Relaxed structures: Sn(100) on ThO2(110) (fluorite structure)

The metal film is strained to fit the substrate, and the learned potential PET-MAD placed it. DFT then relaxed the substrate's upper half and the film's two nearest planes, with the rest of the film rigid.

The strained film alone (48 Sn atoms), relaxed in r2SCAN+rVV10:
48
Lattice="-7.901 5.5869 0 -3.9505 -11.1738 0 0 0 30.8256" pbc="T T F"
Sn -5.346 3.319 14.828
Sn -7.307 -5.698 16.262
Sn -4.311 -4.633 16.327
Sn -9.755 -3.573 16.258
Sn -6.567 -2.319 16.283
Sn -3.803 -0.913 16.349
Sn -9.315 -0.383 16.286
Sn -6.525 0.94 16.296
Sn -3.186 2.045 16.343
Sn -4.555 -7.688 16.374
Sn -1.412 -2.779 16.365
Sn -7.159 4.901 16.64
Sn -7.054 -5.704 19.2
Sn -9.636 -3.78 19.202
Sn -6.849 -2.317 19.229
Sn -3.685 -1.123 19.247
Sn -9.514 -0.479 19.242
Sn -0.923 0.407 19.227
Sn -6.318 0.8 19.237
Sn -3.602 2.318 19.227
Sn -4.379 -7.572 19.272
Sn -4.23 -4.209 19.258
Sn -8.966 2.561 19.272
Sn -6.102 4.204 19.279
Sn -4.784 -7.297 22.196
Sn -7.418 -5.435 22.196
Sn -3.797 -4.504 22.196
Sn -10.052 -3.573 22.196
Sn -6.43 -2.641 22.196
Sn -1.492 -2.641 22.196
Sn -9.064 -0.779 22.196
Sn -4.126 -0.779 22.196
Sn -0.504 0.152 22.196
Sn -6.759 1.083 22.196
Sn -3.138 2.014 22.196
Sn -5.772 3.877 22.196
Sn -4.126 -7.763 25.13
Sn -6.759 -5.9 25.13
Sn -9.393 -4.038 25.13
Sn -4.455 -4.038 25.13
Sn -7.089 -2.176 25.13
Sn -3.467 -1.245 25.13
Sn -9.722 -0.314 25.13
Sn -6.101 0.618 25.13
Sn -1.163 0.617 25.13
Sn -8.735 2.48 25.13
Sn -3.797 2.48 25.13
Sn -6.43 4.342 25.13

The substrate's slab alone (50 O and 25 Th atoms), relaxed in r2SCAN+rVV10:
75
Lattice="-7.901 5.5869 0 -3.9505 -11.1738 0 0 0 30.8256" pbc="T T F"
O -9.876 -6.901 5.5
O -5.926 -6.901 5.5
O -9.876 -4.271 5.5
O -5.926 -4.271 5.5
O -1.975 -4.271 5.5
O -9.876 -1.314 5.5
O -5.926 -1.314 5.5
O -1.975 -1.314 5.5
O -5.926 1.316 5.5
O -1.975 1.315 5.5
Th -7.9 -5.586 5.588
Th -3.95 -5.586 5.588
Th -7.9 0.001 5.588
Th -3.95 0.001 5.588
Th 0.001 0.001 5.588
Th -5.925 -8.38 7.338
Th -9.876 -2.793 7.338
Th -5.925 -2.793 7.338
Th -1.975 -2.793 7.338
Th -5.925 2.794 7.338
O -3.95 -9.792 7.403
O -7.901 -6.968 7.403
O -3.95 -6.968 7.403
O -7.901 -4.205 7.403
O -3.95 -4.205 7.403
O -7.901 -1.381 7.403
O -3.95 -1.381 7.403
O -7.901 1.381 7.403
O -3.95 1.381 7.403
O -7.901 4.206 7.403
O -5.926 -6.984 9.384
Th -7.901 -5.587 9.384
Th -3.951 -5.587 9.384
O -9.876 -4.19 9.384
O -5.926 -4.19 9.384
O -1.975 -4.19 9.384
O -9.876 -1.397 9.384
O -5.926 -1.397 9.384
O -1.975 -1.397 9.384
Th -7.901 0 9.384
Th -3.95 0 9.384
Th 0 0 9.384
O -5.926 1.397 9.384
O -1.975 1.397 9.384
O -5.926 4.19 9.384
O -3.95 -9.793 11.366
Th -5.925 -8.38 11.431
O -7.901 -6.968 11.367
O -3.95 -6.968 11.367
O -7.901 -4.206 11.366
O -3.95 -4.206 11.366
Th -9.876 -2.793 11.431
Th -5.925 -2.793 11.431
Th -1.974 -2.793 11.431
O -7.901 -1.381 11.367
O -3.95 -1.381 11.367
O -7.901 1.381 11.366
O -3.95 1.381 11.366
Th -5.925 2.794 11.431
O -7.901 4.206 11.367
Th -3.949 -11.173 13.182
Th -7.9 -5.586 13.182
Th -3.949 -5.586 13.182
Th -7.9 0.001 13.182
Th -3.949 0.001 13.182
O -9.876 -6.901 13.27
O -5.926 -6.901 13.27
O -9.876 -4.27 13.27
O -5.926 -4.27 13.27
O -1.975 -4.27 13.27
O -9.876 -1.314 13.27
O -5.926 -1.314 13.27
O -1.975 -1.314 13.27
O -5.926 1.317 13.27
O -1.975 1.317 13.27

The strained film alone (48 Sn atoms), relaxed in r2SCAN+rVV10:
48
Lattice="-7.901 5.5869 0 -3.9505 -11.1738 0 0 0 30.8256" pbc="T T F"
Sn -4.523 -7.546 15.526
Sn -7.157 -5.684 15.526
Sn -4.062 -4.392 15.53
Sn -9.79 -3.822 15.526
Sn -1.231 -2.89 15.526
Sn -6.696 -2.53 15.53
Sn -3.864 -1.028 15.526
Sn -9.33 -0.668 15.53
Sn -0.77 0.263 15.53
Sn -6.498 0.834 15.526
Sn -3.404 2.126 15.53
Sn -6.038 3.988 15.53
Sn -4.301 -7.713 18.449
Sn -6.934 -5.851 18.449
Sn -9.568 -3.988 18.449
Sn -3.642 -1.195 18.449
Sn -6.276 0.668 18.449
Sn -8.909 2.53 18.449
Sn -4.281 -4.225 18.454
Sn -6.915 -2.362 18.454
Sn -9.549 -0.5 18.454
Sn -0.989 0.431 18.454
Sn -3.623 2.293 18.454
Sn -6.257 4.156 18.454
Sn -4.782 -7.371 21.383
Sn -7.415 -5.508 21.383
Sn -3.794 -4.577 21.383
Sn -10.049 -3.646 21.383
Sn -6.428 -2.715 21.383
Sn -1.489 -2.715 21.383
Sn -9.061 -0.853 21.383
Sn -4.123 -0.853 21.383
Sn -0.502 0.079 21.383
Sn -6.757 1.01 21.383
Sn -3.136 1.941 21.383
Sn -5.769 3.803 21.383
Sn -4.123 -7.836 24.316
Sn -6.757 -5.974 24.316
Sn -9.391 -4.112 24.316
Sn -4.452 -4.112 24.316
Sn -7.086 -2.249 24.316
Sn -3.465 -1.318 24.316
Sn -9.72 -0.387 24.316
Sn -6.098 0.544 24.316
Sn -1.16 0.544 24.316
Sn -8.732 2.406 24.316
Sn -3.794 2.406 24.316
Sn -6.428 4.269 24.316
